Relaxed structures: P4/nmm ZrSiSe(001) on Fm-3m ThSe(100)

5 cells of ZrSiSe(001) on 4 of ThSe(100), with [2-10] along [011]; the film is strained by +3.8% and +3.8% in the plane and −3.8% along its normal. The learned potential PET-MAD placed the film on the substrate, for up to three pairs of terminations. DFT then relaxed up to 6 Å on each side of the interface, with the rest of the substrate held and the rest of the film rigid, and the same atoms of each slab alone.

The interface (36 Se, 20 Si, 16 Th and 20 Zr atoms), relaxed in r2SCAN+rVV10:
92
Lattice="8.3811 0 0 0 8.3811 0 0 0 40.32" pbc="T T F"
Se 0.02 4.12 6.823
Se 4.21 4.12 6.823
Se 0.02 8.31 6.823
Se 4.21 8.31 6.823
Th 2.115 2.022 7.43
Th 6.306 2.022 7.43
Th 2.115 6.213 7.43
Th 6.306 6.213 7.43
Th 0.011 4.158 9.918
Th 4.202 4.158 9.918
Th 0.011 8.348 9.918
Th 4.202 8.348 9.918
Se 2.107 2.063 10.284
Se 6.298 2.063 10.284
Se 2.107 6.253 10.284
Se 6.298 6.253 10.284
Se 0.034 8.346 12.916
Se 4.173 0 13.015
Se 4.229 4.146 12.951
Se 8.364 4.192 13.051
Th 6.303 2.043 13.207
Th 2.079 2.109 13.248
Th 2.132 6.249 13.23
Th 6.282 6.286 13.192
Th 8.302 0.041 15.937
Th 4.055 4.274 15.96
Th 4.184 0.013 16.147
Se 6.177 2.147 16.137
Se 6.296 6.246 16.114
Se 2.057 2.075 16.22
Th 0.003 4.148 16.239
Se 2.01 6.391 16.188
Se 3.69 1.324 18.995
Se 7.023 3.246 19.025
Se 1.882 4.652 18.962
Se 0.177 8.149 18.957
Se 5.117 6.456 19.052
Zr 6.092 0.566 20.131
Zr 1.06 2.256 20.124
Zr 4.422 3.93 20.121
Zr 7.761 5.63 20.14
Zr 2.73 7.272 20.136
Si 1.907 0.58 22.198
Si 7.762 1.433 22.199
Si 5.27 2.252 22.197
Si 2.739 3.079 22.194
Si 0.231 3.935 22.207
Si 6.091 4.781 22.206
Si 3.561 5.6 22.204
Si 1.062 6.435 22.202
Si 6.909 7.284 22.207
Si 4.411 8.117 22.212
Zr 3.575 1.416 24.337
Zr 6.928 3.092 24.337
Zr 1.899 4.768 24.337
Zr 5.252 6.445 24.337
Zr 0.223 8.121 24.337
Se 6.089 0.576 25.296
Se 1.061 2.252 25.296
Se 4.413 3.929 25.296
Se 7.766 5.605 25.296
Se 2.737 7.281 25.296
Se 3.574 1.415 27.33
Se 6.926 3.091 27.33
Se 1.898 4.767 27.33
Se 5.25 6.443 27.33
Se 0.221 8.119 27.33
Zr 6.089 0.576 28.287
Zr 1.06 2.252 28.287
Zr 4.413 3.929 28.287
Zr 7.765 5.605 28.287
Zr 2.736 7.281 28.287
Si 1.895 0.576 30.414
Si 7.766 1.418 30.413
Si 5.248 2.252 30.414
Si 2.738 3.094 30.413
Si 0.219 3.928 30.414
Si 6.09 4.77 30.413
Si 3.572 5.604 30.414
Si 1.062 6.447 30.413
Si 6.924 7.28 30.414
Si 4.414 8.123 30.413
Zr 3.576 1.418 32.538
Zr 6.929 3.094 32.538
Zr 1.9 4.77 32.538
Zr 5.253 6.447 32.538
Zr 0.224 8.123 32.538
Se 6.089 0.579 33.585
Se 1.061 2.256 33.585
Se 4.413 3.932 33.585
Se 7.766 5.608 33.585
Se 2.737 7.284 33.585

The strained slab of P4/nmm ZrSiSe(001) alone (20 Se, 20 Si and 20 Zr atoms), relaxed in r2SCAN+rVV10:
60
Lattice="8.3811 0 0 0 8.3811 0 0 0 28" pbc="T T F"
Se 3.619 1.411 6.715
Se 6.971 3.087 6.715
Se 1.942 4.763 6.715
Se 5.295 6.439 6.715
Se 0.266 8.116 6.715
Zr 6.133 0.573 7.783
Zr 1.104 2.249 7.783
Zr 4.456 3.925 7.783
Zr 7.809 5.601 7.783
Zr 2.78 7.278 7.783
Si 1.943 0.573 9.892
Si 7.809 1.41 9.892
Si 5.295 2.249 9.892
Si 2.78 3.086 9.892
Si 0.266 3.925 9.892
Si 6.133 4.762 9.892
Si 3.619 5.602 9.892
Si 1.104 6.438 9.892
Si 6.971 7.278 9.892
Si 4.456 8.114 9.892
Zr 3.619 1.41 12.027
Zr 6.972 3.086 12.027
Zr 1.943 4.762 12.027
Zr 5.295 6.439 12.027
Zr 0.267 8.115 12.027
Se 6.133 0.57 12.986
Se 1.105 2.246 12.986
Se 4.457 3.922 12.986
Se 7.809 5.599 12.986
Se 2.781 7.275 12.986
Se 3.618 1.408 15.02
Se 6.97 3.085 15.02
Se 1.941 4.761 15.02
Se 5.294 6.437 15.02
Se 0.265 8.113 15.02
Zr 6.133 0.57 15.977
Zr 1.104 2.246 15.977
Zr 4.456 3.922 15.977
Zr 7.809 5.599 15.977
Zr 2.78 7.275 15.977
Si 1.939 0.569 18.104
Si 7.81 1.412 18.103
Si 5.292 2.246 18.104
Si 2.781 3.088 18.103
Si 0.263 3.922 18.104
Si 6.134 4.764 18.103
Si 3.615 5.598 18.104
Si 1.105 6.44 18.103
Si 6.968 7.274 18.104
Si 4.458 8.117 18.103
Zr 3.62 1.412 20.228
Zr 6.973 3.088 20.228
Zr 1.944 4.764 20.228
Zr 5.296 6.44 20.228
Zr 0.268 8.117 20.228
Se 6.133 0.573 21.276
Se 1.105 2.249 21.276
Se 4.457 3.926 21.276
Se 7.809 5.602 21.276
Se 2.781 7.278 21.276
